Relaxed structures: Os3Hf on amorphous HfO2

The learned potential PET-MAD made the oxide and the electrode by melting and quenching. DFT then relaxed the atoms toward forces of 0.1 eV/Å.

A periodic stack of oxide and electrode (Hf61O84Os56), relaxed in r2SCAN:
201
Lattice="10.5 0 0 0 10.5 0 0 0 26.4167" pbc="T T T"
Hf 3.439 5.881 0.212
Hf 5.083 0.432 0.313
O 8.436 3.282 0.361
O 0.886 2.408 0.827
O 6.449 9.386 0.881
Hf 6.37 7.222 1.034
O 10.222 8.056 1.081
O 8.623 0.876 1.406
O 0.161 4.923 1.537
O 2.801 4.436 1.673
O 4.988 5.872 1.651
O 2.712 7.096 1.738
O 1.508 10.037 1.802
Hf 10 9.946 1.953
O 4.209 9.985 1.97
O 5.782 1.615 2.094
O 8.018 6.685 2.178
Hf 10.009 6.55 2.429
Hf 7.884 2.425 2.536
Hf 1.296 3.401 2.571
Hf 2.719 8.896 2.859
O 6.001 7.897 2.965
Hf 6.286 9.888 2.969
O 8.459 9.097 3.08
O 9.774 3.058 3.208
Hf 3.579 5.612 3.227
O 0.773 7.759 3.531
O 2.35 1.94 3.6
Hf 4.397 1.964 3.603
O 4.69 3.992 3.746
O 10.284 0.339 3.773
O 7.543 0.964 3.839
O 7.312 3.749 3.979
O 1.816 4.761 4.119
O 9.179 5.853 4.176
Hf 7.574 7.322 4.226
O 4.807 0.085 4.33
O 3.665 7.37 4.292
O 2.067 9.663 4.719
Hf 9.157 3.965 4.973
O 6.848 9.221 4.96
Hf 8.75 10.171 5.011
Hf 1.106 1.021 5.261
O 5.294 2.198 5.406
O 6.157 6.312 5.39
O 9.189 8.127 5.393
Hf 0.769 8.222 5.473
Hf 5.857 4.172 5.555
O 9.704 2.085 5.808
O 3.965 5.045 5.972
Hf 5.746 0.243 6.188
O 2.03 2.581 6.235
O 0.018 10.025 6.217
Hf 1.914 4.631 6.344
O 2.083 6.859 6.275
Hf 4.272 7.101 6.254
O 10.354 4.873 6.375
O 7.752 3.948 6.492
O 7.712 0.414 6.63
O 5.101 8.884 6.919
Hf 8.235 2.204 7.522
Hf 2.676 1.778 8.089
Os 0.784 10.326 8.068
Os 4.077 4.439 8.171
Hf 9.621 5.574 8.178
Os 5.454 2.339 8.345
Os 1.686 6.648 8.389
Hf 5.754 8.744 8.914
Os 7.935 0.149 9.595
Os 3.872 6.772 9.555
Os 9.511 3.393 9.69
Hf 2.615 9.351 9.687
Os 4.821 0.632 9.916
Os 0.447 1.378 9.929
Hf 1.581 4.333 9.867
Hf 6.318 5.729 9.96
Os 10.094 9.425 10.162
Os 0.182 7.036 10.303
Os 8.055 7.791 10.279
Hf 7.12 2.542 10.546
Os 4.336 3.895 10.565
Os 2.664 1.678 11.045
Os 8.87 5.37 11.157
Os 4.921 8.181 11.439
Os 9.132 0.628 11.915
Os 2.29 7.659 11.892
Hf 6.707 9.996 11.923
Os 1.177 10.367 12.103
Os 5.072 1.982 12.157
Os 4.285 5.861 12.165
Hf 10.294 2.97 12.356
Os 2.425 3.883 12.402
Os 0.655 5.711 12.466
Os 6.94 6.757 12.483
Os 3.86 10.167 12.491
Os 6.41 4.199 12.814
Hf 9.745 8.534 12.944
Os 7.479 1.896 13.278
Os 2.518 1.532 13.825
Os 8.976 5.126 13.755
Os 4.173 3.582 14.222
Os 0.012 0.806 14.273
Os 2.719 5.96 14.255
Os 5.28 8.561 14.284
Hf 2.184 8.876 14.316
Os 5.208 0.987 14.487
Os 5.43 5.925 14.491
Os 0.268 6.652 14.944
Os 8.959 2.832 15.014
Hf 1.063 3.729 15.091
Hf 7.807 7.346 15.128
Hf 7.633 10.496 15.149
Os 6.395 3.636 15.506
Os 10.099 9.281 15.743
Os 3.949 7.275 16.225
Os 4.069 9.958 16.206
Os 1.813 0.553 16.285
Os 3.873 2.114 16.36
Os 8.605 5.048 16.403
Os 3.463 4.661 16.458
Os 10.08 1.371 17.003
Os 1.765 8.335 17.007
Os 6.156 8.584 16.951
Os 1.081 5.466 17.135
Os 5.865 5.614 17.105
Os 7.83 2.378 17.226
Os 5.992 0.806 17.323
Os 9.655 7.3 17.287
Os 1.655 2.937 17.672
Hf 8.456 9.865 18.064
Os 7.527 7.002 18.279
Hf 4.861 3.476 18.599
Hf 9.771 3.943 18.561
Os 3.336 6.314 18.574
Hf 4.281 8.873 18.745
Hf 0.846 7.068 19.231
O 8.482 0.1 19.967
O 3.508 4.533 20.144
O 0.031 5.329 20.173
O 7.458 7.395 20.227
Hf 10.463 0.827 20.288
O 5.78 2.891 20.331
O 4.335 7.406 20.265
O 5.413 9.664 20.303
Hf 6.506 0.902 20.361
Hf 1.595 3.776 20.357
O 9.98 2.74 20.498
O 10.213 8.028 20.781
O 1.981 1.905 20.861
O 1.526 9.992 20.856
Hf 8.973 6.361 21.155
O 5.857 5.567 21.459
Hf 6.066 8.105 21.519
Hf 3.924 5.925 21.66
O 8.451 4.443 21.769
O 7.418 1.907 21.956
O 2.021 6.616 22.033
Hf 2.922 0.685 22.14
O 4.851 0.972 22.068
Hf 6.554 3.846 22.1
Hf 1.214 8.444 22.114
O 9.855 0.742 22.275
O 6.94 9.829 22.325
O 0.826 3.85 22.408
Hf 9.534 2.788 22.709
O 7.828 7.439 22.713
O 10.145 6.546 22.907
O 2.91 9.309 22.869
O 4.757 7.485 22.976
O 3.282 4.656 23.189
Hf 8.746 9.284 23.265
Hf 6.347 0.993 23.638
O 5.413 2.91 23.733
Hf 1.209 5.409 23.659
O 0.279 9.124 23.678
O 6.976 4.975 23.836
O 2.447 1.566 23.893
O 7.949 2.533 24.199
O 9.694 4.39 24.248
Hf 8.565 6.221 24.402
Hf 3.829 8.48 24.544
Hf 3.563 3.211 24.608
O 7.935 10.489 24.554
O 5.018 10.166 24.785
O 10.435 2.088 24.944
O 2.311 6.998 24.942
O 8.913 8.142 24.967
O 1.921 4.292 25.386
Hf 6.718 3.895 25.464
O 10.481 6.168 25.533
Hf 0.455 8.235 25.625
O 2.242 9.51 25.565
Hf 1.562 0.932 25.834
Hf 8.727 1.309 25.832
O 4.72 4.347 25.847
O 6.439 1.691 25.881
O 4.763 7.379 25.996
Hf 10.446 3.995 26.136
O 7.381 5.829 26.115
O 3.473 1.659 26.244
O 10.278 10.321 26.201

A periodic stack of oxide and electrode (Hf61O84Os56), relaxed in r2SCAN:
201
Lattice="10.5 0 0 0 10.5 0 0 0 25.8921" pbc="T T T"
O 0.736 0.88 0.006
Hf 5.434 3.208 0.094
O 9.357 8.238 0.149
O 6.678 9.168 0.064
O 4.727 1.244 0.304
O 7.327 2.302 0.439
Hf 2.472 7.52 0.914
O 0.988 5.926 0.983
O 3.768 9.123 1.021
O 9.065 0.221 1.377
O 3.973 3.308 1.462
O 7.023 6.933 1.546
O 2.404 1.085 1.739
O 6.189 4.316 1.695
Hf 5.524 8.386 1.708
O 9.946 3.338 1.771
O 4.119 6.619 1.777
Hf 0.351 1.455 1.928
Hf 9.863 8.758 2.092
O 5.878 10.281 2.295
Hf 4.348 1.336 2.432
Hf 7.768 3.165 2.382
O 1.406 8.353 2.424
Hf 4.331 4.825 2.705
Hf 0.12 5.052 2.723
O 9.595 6.788 2.666
O 6.276 2.021 3.143
O 2.255 4.847 3.151
O 8.184 8.797 3.174
O 0.241 10.391 3.263
O 8.463 4.736 3.416
Hf 7.614 6.656 3.531
O 8.714 1.712 3.608
Hf 7.341 0.151 3.722
O 5.82 8.002 3.76
O 0.835 2.347 3.877
O 3.538 0.155 3.966
O 3.878 2.833 4.006
O 5.688 5.381 4.154
Hf 1.866 9.424 4.252
Hf 2.139 3.522 4.827
O 0.471 5 4.933
O 3.059 7.884 4.975
O 0.428 8.098 4.971
O 5.973 0.043 5.123
Hf 10.046 1.231 5.115
O 8.734 10.194 5.322
O 8.323 6.769 5.406
Hf 4.979 8.686 5.526
Hf 4.403 1.316 5.675
O 3.176 5.082 5.832
Hf 1.62 6.562 5.775
O 1.003 10.483 5.827
Hf 5.295 5.077 6.077
Hf 9.238 8.383 6.211
O 2.604 2.202 6.3
O 9.581 2.723 6.38
O 5.299 3.021 6.405
O 3.77 10.026 6.401
O 7.193 4.595 6.55
Hf 9.184 4.887 6.575
O 5.228 7.06 6.774
O 10.435 6.686 6.967
Os 0.685 10.032 7.799
Os 6.814 8.954 7.91
Os 2.694 5.169 7.98
Hf 6.485 3.176 8.102
Os 4.724 0.021 8.286
Hf 9.434 2.006 8.434
Hf 2.76 2.16 8.373
Hf 4.384 6.981 8.73
Os 8.02 6.981 8.817
Os 9.144 9.467 8.935
Hf 0.619 6.881 8.957
Os 2.695 9.428 9.065
Os 7.12 0.585 9.243
Os 9.034 4.58 9.171
Os 0.982 4.019 9.306
Os 0.88 1.023 9.921
Os 4.656 4.367 9.909
Os 4.969 1.917 9.971
Os 6.804 5.617 10.398
Hf 6.304 8.698 10.564
Os 2.398 5.541 10.719
Os 9.153 7.792 10.826
Os 0.645 9.241 11.015
Hf 7.337 3.024 11.066
Os 2.905 7.954 11.087
Os 2.375 2.845 11.23
Os 10.099 2.796 11.21
Hf 3.358 0.308 11.398
Hf 8.795 0.382 11.661
Os 9.061 5.244 11.72
Os 4.864 6.295 11.805
Os 6.078 0.692 12.054
Os 0.689 6.872 12.281
Os 4.812 3.195 12.481
Os 7.32 7.238 12.673
Os 1.021 0.884 12.753
Os 0.846 4.404 12.877
Os 4.691 8.67 12.912
Os 6.788 4.81 13.236
Os 9.478 8.711 13.159
Os 2.049 9.116 13.244
Os 9.015 3.28 13.522
Hf 3.08 5.769 13.559
Os 2.767 2.798 13.869
Os 6.956 9.574 13.92
Os 6.749 2.187 14.029
Os 9.304 5.928 14.135
Hf 4.453 0.677 14.406
Os 0.451 2.55 14.886
Hf 5.735 6.826 14.989
Os 4.818 3.96 15.074
Hf 0.875 7.672 15.146
Hf 9.881 10.348 15.065
Os 3.595 8.612 15.315
Os 1.988 0.486 15.418
Os 1.093 4.941 15.511
Os 8.248 7.849 15.463
Os 8.608 1.951 15.906
Hf 7.452 4.482 16.034
Os 3.246 5.979 16.234
Os 6.261 1.273 16.349
Os 6.079 9.315 16.362
Hf 2.607 2.924 16.893
Os 9.574 6.054 16.899
Os 10.06 3.54 17.044
Os 3.916 0.023 17.222
Os 8.306 10.276 17.27
Os 1.877 8.927 17.399
Os 5.299 5.283 17.524
Os 10.022 8.451 17.457
Os 5.106 2.818 17.632
Os 4.392 7.834 17.64
Hf 0.525 0.805 17.836
Hf 1.488 6.324 18.155
Hf 7.282 7.306 18.162
O 1.846 2.49 18.849
O 9.714 2.497 18.821
Hf 7.85 1.566 19.294
Hf 8.821 4.746 19.259
O 5.323 2.07 19.51
Hf 3.398 1.17 19.646
O 4.978 5.178 19.722
O 4.7 7.846 19.744
O 7.469 8.591 19.777
O 7.418 3.47 19.907
O 7.704 6.192 19.925
O 1.141 0.462 20.042
O 2.09 5.815 20.055
Hf 5.692 9.571 20.18
Hf 0.458 2.452 20.479
O 10.449 4.441 20.458
O 10.057 7.506 20.598
Hf 5.499 3.609 20.844
Hf 3.816 6.485 20.83
O 6.922 0.644 20.872
O 3.983 10.282 20.883
O 9.25 1.489 21.015
Hf 0.52 9.264 21.035
O 3.669 2.575 21.308
Hf 8.005 7.529 21.516
O 1.982 7.842 21.546
Hf 0.584 6.069 21.596
O 6.283 8.714 21.985
O 4.217 4.823 22.114
O 9.226 9.284 22.083
O 9.148 5.739 22.255
O 1.097 2.455 22.354
O 6.729 3.032 22.499
O 6.631 5.872 22.535
Hf 7.869 1.302 22.563
O 4.189 7.342 22.778
Hf 2.888 3.296 23.006
O 1.681 5.007 22.974
O 1.024 9.795 22.992
Hf 8.036 4.538 23.396
O 9.074 2.783 23.484
O 0.449 7.22 23.585
Hf 2.465 8.236 23.565
Hf 5.042 5.709 23.805
O 8.012 8.003 23.833
O 6.639 0.363 23.929
Hf 5.756 8.992 23.887
Hf 9.892 8.932 24.077
O 2.556 1.648 24.232
Hf 0.36 1.872 24.183
O 3.874 9.61 24.188
O 9.149 0.403 24.353
O 4.208 3.929 24.522
O 6.642 4.832 24.928
Hf 0.748 5.518 24.893
O 2.693 6.609 24.933
O 0.805 3.576 25
O 9.142 5.53 24.976
O 5.673 7.235 24.997
O 1.616 8.941 25.424
Hf 7.712 6.912 25.557
Hf 2.813 0.283 25.704
Hf 7.661 0.4 25.825

A periodic stack of oxide and electrode (Hf61O84Os56), relaxed in r2SCAN:
201
Lattice="10.5 0 0 0 10.5 0 0 0 25.9034" pbc="T T T"
Hf 3.237 7.047 0.055
Hf 3.518 10.277 0.21
O 6.331 0.622 0.408
O 1.735 0.724 0.443
Hf 6.831 9.168 0.485
Hf 1.123 4.51 0.635
O 7.091 4.459 0.809
O 9.64 5.283 0.836
O 7.372 7.277 1.076
O 8.288 2.053 1.417
O 1.796 6.339 1.633
O 4.543 6.331 1.614
Hf 0.045 1.187 1.7
O 2.92 8.779 1.709
O 5.116 2.845 1.786
O 0.042 3.214 1.866
O 4.167 0.517 2.138
O 2.607 3.9 2.075
O 10.337 9.602 2.098
Hf 8.602 3.953 2.182
O 5.572 8.898 2.272
Hf 6.514 1.375 2.437
Hf 1.073 8.138 2.365
O 7.662 10.205 2.509
Hf 6.155 7.022 2.729
O 1.672 1.269 2.9
Hf 3.298 5.569 3.019
Hf 3.493 2.258 3.146
Hf 3.981 9.384 3.472
O 7.516 2.832 3.619
O 7.053 5.354 3.582
O 9.829 1.013 3.779
Hf 8.961 9.536 3.822
O 9.625 4.806 3.867
O 10.165 7.621 3.86
O 4.495 7.153 4.04
O 7.586 7.883 3.963
O 2.149 8.475 4.017
O 4.343 4.185 4.085
O 5.352 1.703 4.166
O 3.182 0.523 4.68
O 2.029 5.622 4.652
O 2.048 3.001 4.78
Hf 1.103 1.069 4.892
Hf 6.264 3.753 4.902
Hf 8.508 6.306 4.85
Hf 0.492 4.321 5.224
O 5.077 9.345 5.336
O 0.165 9.706 5.379
O 7.88 10.298 5.437
Hf 1.005 7.836 5.589
O 10.269 2.509 5.991
O 7.666 4.821 6.024
Hf 4.828 0.765 6.145
Hf 3.37 4.441 6.075
O 10.369 6.132 6.135
O 5.067 5.574 6.201
Hf 8.479 1.49 6.332
O 6.694 2.332 6.345
Hf 4.634 7.537 6.28
O 4.358 2.808 6.371
O 8.357 7.541 6.5
O 2.686 7.283 6.609
O 1.551 4.186 7.071
Hf 7.368 9.191 7.166
Os 0.821 10.058 7.439
Os 7.926 4.582 8.073
Hf 9.483 6.649 8.079
Hf 0.398 2.511 8.182
Os 3.039 0.523 8.391
Hf 5.295 2.863 8.358
Os 4.766 5.541 8.532
Hf 2.324 8.154 8.537
Os 8.858 0.471 8.673
Os 5.795 0.33 8.816
Hf 2.096 4.854 8.946
Os 5.305 8.028 8.897
Os 7.921 2.567 9.546
Os 9.97 8.786 9.672
Os 0.831 0.41 9.801
Os 7.489 8.709 9.802
Os 9.738 4.376 9.941
Os 2.692 2.411 9.979
Hf 6.992 5.837 10.267
Os 0.819 6.677 10.296
Os 3.913 9.615 10.3
Os 4.215 4.278 10.612
Os 5.962 2.676 11.143
Hf 3.785 6.834 11.131
Os 0.017 2.278 11.339
Hf 7.641 0.436 11.447
Os 1.57 8.823 11.367
Os 1.432 4.372 11.672
Os 6.002 8.523 11.948
Os 2.304 0.894 12.019
Os 8.26 3.458 12.02
Os 8.647 8.051 11.958
Os 5.056 0.573 12.115
Os 9.532 5.758 12.083
Os 10.127 10.224 12.065
Os 5.807 4.961 12.634
Os 1.581 6.752 12.879
Os 3.54 9.152 12.918
Os 9.217 1.734 13.633
Hf 3.364 4.264 13.682
Os 1.322 2.329 13.85
Os 4.179 6.78 13.878
Hf 6.289 2.365 13.952
Os 6.889 7.196 13.954
Os 8.483 9.703 14.029
Os 8.167 4.968 14.124
Os 0.312 4.703 14.183
Hf 1.09 9.982 14.222
Os 3.719 0.919 14.315
Os 5.888 9.868 14.336
Hf 9.748 7.362 14.64
Os 5.751 5.006 15.271
Os 2.094 6.417 15.447
Os 3.441 9.049 15.478
Os 7.609 1.008 15.854
Os 10.376 1.909 15.999
Os 3.981 2.712 16.028
Os 8.555 3.61 16.073
Os 5.324 7.39 16.12
Os 1.849 3.855 16.155
Os 7.49 8.791 16.296
Os 9.873 10.041 16.261
Os 10.04 5.601 16.546
Os 1.246 8.428 16.779
Os 5.091 0.194 16.856
Os 6.352 2.955 16.919
Hf 2.1 0.595 17.09
Hf 7.326 6.016 17.381
Hf 3.947 5.026 17.539
Os 9.284 7.779 17.718
Hf 3.823 8.184 18.013
Os 1.556 6.051 18.086
Hf 7.226 0.074 18.346
Hf 0.171 3.572 18.349
Hf 4.683 2.054 18.886
O 1.652 0.339 19.04
O 6.913 5.838 19.382
O 4.126 4.184 19.472
Hf 1.106 8.693 19.546
O 9.145 3.786 19.561
O 9.65 8.537 19.611
O 6.651 1.648 19.775
O 1.421 3.009 19.94
Hf 7.299 3.656 19.915
O 4.466 8.095 19.93
O 1.489 6.773 20.088
O 6.927 9.656 20.221
Hf 2.194 4.85 20.426
Hf 5.109 6.125 20.454
Hf 8.111 7.621 20.607
O 3.938 1.119 20.692
O 9.884 0.938 20.939
Hf 1.344 1.149 20.884
Hf 4.963 9.855 20.918
O 1.882 9.653 21.286
O 6.2 4.621 21.381
Hf 7.983 0.67 21.595
O 9.035 6.25 21.624
O 3.648 5.576 21.702
O 6.261 7.338 21.705
O 7.816 2.752 21.811
O 8.549 9.067 22.019
O 5.839 0.576 22.407
O 1.254 4.86 22.354
O 4.22 8.9 22.532
O 2.203 1.982 22.619
O 0.519 7.824 22.906
Hf 7.048 4.096 23.114
Hf 4.229 1.607 23.152
Hf 10.271 6.002 23.175
Hf 2.178 8.878 23.239
O 4.563 3.579 23.427
O 8.45 0.63 23.509
Hf 5.544 7.656 23.591
Hf 2.886 4.893 23.664
O 0.521 10.24 23.688
O 3.595 6.863 23.934
Hf 9.291 9.121 23.865
O 8.792 4.704 23.975
O 3.06 0.129 24.069
O 6.362 5.809 24.253
O 7.052 8.642 24.372
Hf 1.287 1.441 24.508
O 6.758 2.774 24.607
O 9.292 7.217 24.639
O 1.654 3.413 24.921
O 1.43 5.9 24.93
Hf 8.089 1.343 25.336
O 4.21 1.786 25.275
O 2.168 8.648 25.316
O 10.06 1.757 25.52
O 3.741 4.902 25.609
Hf 8.058 5.917 25.585
O 4.814 8.582 25.578
Hf 5.188 3.514 25.829
O 8.673 9.91 25.79

A periodic stack of oxide and electrode (Hf61O84Os56), relaxed in r2SCAN:
201
Lattice="10.5 0 0 0 10.5 0 0 0 26.4119" pbc="T T T"
O 9.863 0.012 0.048
Hf 3.231 6.75 0.082
O 4.985 0.214 0.179
Hf 3.388 1.609 0.228
O 1.395 1.397 0.41
Hf 7.402 7.051 0.413
O 9.112 5.755 0.769
O 3.03 8.694 0.846
O 7.474 10.133 0.785
O 9.176 2.769 0.924
O 4.215 5.401 1.232
O 1.473 6.28 1.182
O 6.749 5.185 1.423
O 5.571 7.63 1.358
Hf 6.86 1.485 1.511
O 4.957 2.636 1.531
Hf 4.728 9.402 1.703
Hf 9.23 9.528 1.93
O 0.821 9.636 2.028
O 3.149 0.888 2.132
Hf 8.638 4.331 2.075
O 8.064 7.849 2.333
O 2.26 3.584 2.613
O 5.735 0.352 2.84
O 8.494 0.639 2.837
O 7.323 2.952 2.829
Hf 5.438 5.771 2.965
Hf 1.674 5.509 3.051
Hf 3.836 2.674 3.243
O 10.283 4.491 3.336
O 3.497 6.256 3.492
O 3.814 9.282 3.543
Hf 1.95 10.493 3.561
O 7.49 5.397 3.825
O 5.141 4.025 4.062
O 9.524 9.117 4.083
O 0.61 1.246 4.29
O 5.662 7.295 4.259
Hf 7.649 7.667 4.263
O 1.289 6.941 4.478
O 3.571 1.232 4.629
Hf 0.376 3.152 4.747
Hf 7.053 3.491 4.822
Hf 3.305 7.763 4.848
Hf 5.246 0.02 4.856
Hf 8.561 0.486 4.859
O 7.083 9.525 4.902
O 8.914 2.575 5.01
O 2.104 4.221 5.073
O 6.567 1.534 5.226
O 1.817 9.268 5.19
O 8.939 7.037 5.62
Hf 0.08 8.368 5.783
O 4.564 9.067 6.101
O 9.477 10.056 6.498
O 0.065 4.1 6.572
O 7.422 4.514 6.551
O 3.273 6.9 6.655
Hf 2.078 5.257 6.86
Hf 9.143 5.597 7.024
O 0.535 6.744 7.028
Hf 4.441 8.201 7.945
Os 0.185 3.044 8.367
Hf 6.62 4.495 8.469
Hf 9.053 9.862 8.503
Os 10.313 7.507 8.866
Os 3.781 4.711 9.037
Os 6.632 0.89 9.075
Os 4.7 2.383 9.094
Os 7.867 7.106 9.072
Os 3.573 10.384 9.303
Os 8.617 2.262 9.376
Os 2.278 2.47 9.407
Os 1.338 5.353 9.47
Os 9.385 4.744 9.713
Os 6.405 9.05 9.713
Os 1.298 9.509 9.728
Os 5.38 6.39 9.925
Os 0.108 1.025 10.321
Os 6.634 3.018 10.764
Os 7.583 5.721 11.144
Os 0.819 7.213 11.211
Hf 3.76 8.512 11.167
Os 3.08 5.877 11.255
Os 5.217 0.732 11.371
Hf 7.926 0.54 11.547
Os 4.071 3.158 11.471
Hf 1.118 3.793 11.514
Os 8.671 8.145 11.506
Hf 2.54 0.883 11.653
Os 8.842 3.475 12.152
Os 5.459 5.153 12.235
Os 6.183 8.914 12.466
Os 0.963 9.347 12.54
Os 9.674 5.92 12.68
Os 10.418 1.275 12.82
Os 6.352 2.93 13.264
Os 3.123 4.653 13.513
Os 7.361 6.783 13.511
Os 4.505 7.074 13.453
Os 3.602 9.645 13.663
Hf 1.689 6.758 13.806
Os 6.271 0.402 14.006
Hf 8.93 9.125 14.004
Hf 3.932 2.21 14.127
Os 8.441 1.792 14.297
Hf 0.342 3.534 14.421
Os 1.655 0.793 14.514
Os 8.176 4.452 14.533
Os 5.937 8.6 15.045
Os 1.083 8.916 15.126
Os 9.653 6.614 15.199
Hf 5.5 5.384 15.385
Os 2.554 4.529 15.804
Os 3.526 8.097 15.837
Os 10.076 0.318 16.115
Os 6.721 3.018 16.053
Hf 4.327 0.146 16.247
Os 7.547 10.435 16.234
Os 7.511 7.505 16.514
Os 1.542 2.208 16.598
Os 0.005 4.708 16.788
Os 1.483 6.874 16.756
Os 4.278 2.975 16.855
Os 8.008 5.062 16.999
Hf 9.153 2.423 17.416
Hf 9.828 8.477 17.414
Os 2.014 10.036 17.363
Os 3.886 5.94 17.553
Os 6.349 1.23 17.846
Hf 2.006 4.305 18.442
Os 3.617 8.409 18.446
Os 6.167 6.473 18.499
Hf 6.116 9.103 18.494
Hf 5.849 3.856 18.834
Hf 3.392 1.308 18.879
O 9.494 1.836 19.371
O 10.447 8.788 19.407
Hf 0.315 0.279 19.551
O 1.85 2.523 19.677
O 5.483 1.872 19.781
Hf 7.594 1.521 20.234
O 7.435 3.617 20.276
O 1.838 5.314 20.28
Hf 3.936 6.004 20.434
Hf 0.285 6.946 20.423
O 3.07 7.905 20.428
O 6.325 9.651 20.495
O 4.607 4.127 20.708
Hf 7.725 5.596 20.716
O 8.782 7.41 20.753
O 3.635 0.657 20.948
O 8.788 10.464 21.023
O 9.827 5.129 21.153
Hf 4.306 9.309 21.206
Hf 1.081 3.525 21.328
O 0.947 0.511 21.516
Hf 4.788 2.329 21.735
Hf 7.587 8.675 21.786
O 6.738 1.663 22.121
O 0.899 7.575 22.09
O 2.78 2.758 22.255
O 6.901 6.568 22.3
O 10.115 2.645 22.358
O 3.847 6.365 22.59
Hf 9.77 0.614 22.747
O 5.652 8.758 22.804
O 1.345 4.742 22.897
O 3.002 9.265 22.896
Hf 2.33 0.814 23.212
O 8.667 9.376 23.321
O 4.403 0.92 23.365
O 7.908 3.949 23.424
Hf 9.715 4.664 23.398
O 5.096 3.419 23.514
Hf 2.27 7.44 23.485
Hf 6.886 2.397 24.047
Hf 5.664 6.776 23.971
O 0.625 0.097 24.146
Hf 2.997 4.074 24.056
O 9.665 6.464 24.12
O 8.883 1.453 24.484
O 1.802 2.428 24.491
O 6.64 0.352 24.574
Hf 4.891 9.855 24.566
O 4.058 7.911 24.868
O 4.413 5.492 25.02
O 2.042 5.832 25.02
O 2.95 0.07 25.244
O 6.672 8.287 25.205
O 10.346 4.185 25.273
O 1.257 8.079 25.285
Hf 8.232 9.819 25.294
O 6.77 5.74 25.378
Hf 10.363 2.194 25.812
O 3.686 3.372 25.866
Hf 0.038 6.355 25.867
O 6.668 2.682 26.082
Hf 1.326 9.796 26.337
Hf 5.47 4.338 26.376
O 9.142 8.12 26.355
